Relaxed crystal structures

LiCr2(PO4)3 (Cc), relaxed in HSE06:
{"group": "Cc", "cell": {"a": 14.509, "b": 8.382, "c": 8.356, "beta": 125.2}, "sites": [["Li", "4a", -0.0026, 0.2354, 0.0019], ["Cr", "4a", 0.1278, 0.2501, 0.4231], ["Cr", "4a", 0.348, 0.2508, 0.0828], ["P", "4a", 0.095, 0.3946, 0.7553], ["P", "4a", 0.2376, 0.0375, 0.2487], ["P", "4a", 0.3833, 0.3933, 0.7555], ["O", "4a", 0.0027, 0.3191, 0.7661], ["O", "4a", 0.0839, 0.4224, 0.2502], ["O", "4a", 0.0855, 0.3495, 0.571], ["O", "4a", 0.1487, 0.1438, 0.2374], ["O", "4a", 0.1729, 0.0633, 0.5609], ["O", "4a", 0.207, 0.3413, 0.9397], ["O", "4a", 0.2738, 0.335, 0.5726], ["O", "4a", 0.3044, 0.0633, 0.9311], ["O", "4a", 0.3249, 0.1454, 0.2519], ["O", "4a", 0.3945, 0.3484, 0.944], ["O", "4a", 0.3971, 0.4253, 0.2664], ["O", "4a", 0.4773, 0.3183, 0.7478]]}

Cr7(PO4)6 (P-1), relaxed in HSE06:
{"group": "P-1", "cell": {"a": 6.254, "b": 8.014, "c": 9.346, "alpha": 107.38, "beta": 107.88, "gamma": 100.72}, "sites": [["Cr", "1a", 0, 0, 0], ["Cr", "2i", 0.0473, 0.7102, 0.5264], ["Cr", "2i", 0.2976, 0.8279, 0.3163], ["Cr", "2i", 0.3784, 0.4607, 0.1067], ["P", "2i", 0.0988, 0.6003, 0.8351], ["P", "2i", 0.2224, 0.1487, 0.7584], ["P", "2i", 0.3943, 0.2415, 0.3618], ["O", "2i", 0.0075, 0.1831, 0.6445], ["O", "2i", 0.0775, 0.5486, 0.6556], ["O", "2i", 0.1153, 0.5244, 0.1589], ["O", "2i", 0.1273, 0.7977, 0.9154], ["O", "2i", 0.2016, 0.9487, 0.6985], ["O", "2i", 0.2216, 0.2137, 0.9308], ["O", "2i", 0.2502, 0.2993, 0.4602], ["O", "2i", 0.2745, 0.0392, 0.241], ["O", "2i", 0.3189, 0.5478, 0.9216], ["O", "2i", 0.362, 0.7372, 0.5105], ["O", "2i", 0.436, 0.359, 0.2675], ["O", "2i", 0.4524, 0.2615, 0.7573]]}

Cr2(PO4)(P2O7) (C2/c), relaxed in HSE06:
{"group": "C2/c", "cell": {"a": 11.467, "b": 8.344, "c": 8.744, "beta": 113.75}, "sites": [["Cr", "8f", 0.1255, 0.2385, 0.0381], ["P", "4e", 0, 0.0421, 0.25], ["P", "8f", 0.1093, 0.4363, 0.7104], ["O", "4e", 0, 0.4797, 0.25], ["O", "8f", 0.0438, 0.3218, 0.5678], ["O", "8f", 0.0782, 0.0578, 0.9026], ["O", "8f", 0.092, 0.1455, 0.2068], ["O", "8f", 0.1831, 0.4324, 0.1734], ["O", "8f", 0.1907, 0.3428, 0.8719]]}

LiCr3O(PO4)3 (P21/m), relaxed in HSE06:
{"group": "P2_1/m", "cell": {"a": 7.266, "b": 6.23, "c": 10.384, "beta": 99.85}, "sites": [["Li", "2e", 0.3856, 0.25, 0.8653], ["Cr", "2a", 0, 0, 0], ["Cr", "2e", 0.3584, 0.25, 0.1955], ["Cr", "2e", 0.7635, 0.25, 0.4516], ["P", "2e", 0.2115, 0.25, 0.4765], ["P", "2e", 0.6975, 0.25, 0.1263], ["P", "2e", 0.7344, 0.25, 0.773], ["O", "2e", 0.0059, 0.25, 0.4138], ["O", "2e", 0.14, 0.25, 0.0938], ["O", "2e", 0.3236, 0.25, 0.3617], ["O", "2e", 0.4961, 0.25, 0.0481], ["O", "2e", 0.6452, 0.25, 0.2643], ["O", "2e", 0.7955, 0.25, 0.6423], ["O", "2e", 0.9133, 0.25, 0.8839], ["O", "4f", 0.1993, 0.5452, 0.8981], ["O", "4f", 0.2699, 0.0537, 0.5598], ["O", "4f", 0.3829, 0.5582, 0.1985]]}

Cr6O11 (P-1), relaxed in HSE06:
{"group": "P-1", "cell": {"a": 5.371, "b": 6.88, "c": 9.384, "alpha": 89.55, "beta": 80.51, "gamma": 72.17}, "sites": [["Cr", "2i", 0.1812, 0.3035, 0.0596], ["Cr", "2i", 0.1742, 0.8067, 0.062], ["Cr", "2i", 0.2226, 0.3667, 0.411], ["Cr", "2i", 0.2351, 0.8666, 0.4143], ["Cr", "2i", 0.3106, 0.4263, 0.7544], ["Cr", "2i", 0.313, 0.9156, 0.76], ["O", "2i", 0.0118, 0.1005, 0.1094], ["O", "2i", 0.0572, 0.4268, 0.2468], ["O", "2i", 0.1074, 0.6344, 0.473], ["O", "2i", 0.1265, 0.9762, 0.5993], ["O", "2i", 0.1864, 0.2039, 0.8546], ["O", "2i", 0.2136, 0.5381, 0.9648], ["O", "2i", 0.3376, 0.7472, 0.2283], ["O", "2i", 0.355, 0.0902, 0.3535], ["O", "2i", 0.3972, 0.2967, 0.5776], ["O", "2i", 0.4375, 0.6312, 0.7003], ["O", "2i", 0.4868, 0.8202, 0.9306]]}

CrP2O7 (P21), relaxed in HSE06:
{"group": "P2_1", "cell": {"a": 4.728, "b": 7.937, "c": 6.843, "beta": 105.22}, "sites": [["Cr", "2a", 0.2236, 0, 0.2296], ["P", "2a", 0.2421, 0.7382, 0.6109], ["P", "2a", 0.3792, 0.3152, 0.0022], ["O", "2a", 0.0144, 0.1775, 0.3149], ["O", "2a", 0.1435, 0.842, 0.4231], ["O", "2a", 0.127, 0.4382, 0.9564], ["O", "2a", 0.2888, 0.1342, 0.013], ["O", "2a", 0.4305, 0.8298, 0.1467], ["O", "2a", 0.4277, 0.8642, 0.7784], ["O", "2a", 0.4442, 0.5901, 0.5931]]}

Cr2(PO4)(P2O7) (Cc), relaxed in HSE06:
{"group": "Cc", "cell": {"a": 11.475, "b": 8.357, "c": 8.708, "beta": 113.68}, "sites": [["Cr", "4a", 0.1255, 0.2346, 0.0381], ["Cr", "4a", 0.8748, 0.7583, 0.9584], ["P", "4a", 0, 0.0402, 0.2448], ["P", "4a", 0.1092, 0.4369, 0.7072], ["P", "4a", 0.8912, 0.5667, 0.2878], ["O", "4a", -0.0011, 0.4816, 0.246], ["O", "4a", 0.9588, 0.3182, 0.9309], ["O", "4a", 0.0465, 0.6763, 0.0639], ["O", "4a", 0.0829, 0.0628, 0.8968], ["O", "4a", 0.9256, 0.9446, 0.092], ["O", "4a", 0.0999, 0.1411, 0.2036], ["O", "4a", 0.9142, 0.8486, 0.7864], ["O", "4a", 0.1808, 0.428, 0.1682], ["O", "4a", 0.817, 0.5619, 0.8257], ["O", "4a", 0.1912, 0.3462, 0.8702], ["O", "4a", 0.8092, 0.6614, 0.1275]]}

Cr2(PO4)(P2O7) (C2/c), relaxed in r2SCANh:
{"group": "C2/c", "cell": {"a": 11.4, "b": 8.335, "c": 8.702, "beta": 113.71}, "sites": [["Cr", "8f", 0.1259, 0.2388, 0.0388], ["P", "4e", 0, 0.0424, 0.25], ["P", "8f", 0.1098, 0.4367, 0.7101], ["O", "4e", 0, 0.4791, 0.25], ["O", "8f", 0.0443, 0.323, 0.5662], ["O", "8f", 0.0774, 0.0571, 0.9037], ["O", "8f", 0.0939, 0.1467, 0.2099], ["O", "8f", 0.1851, 0.4324, 0.1745], ["O", "8f", 0.1903, 0.3423, 0.8719]]}
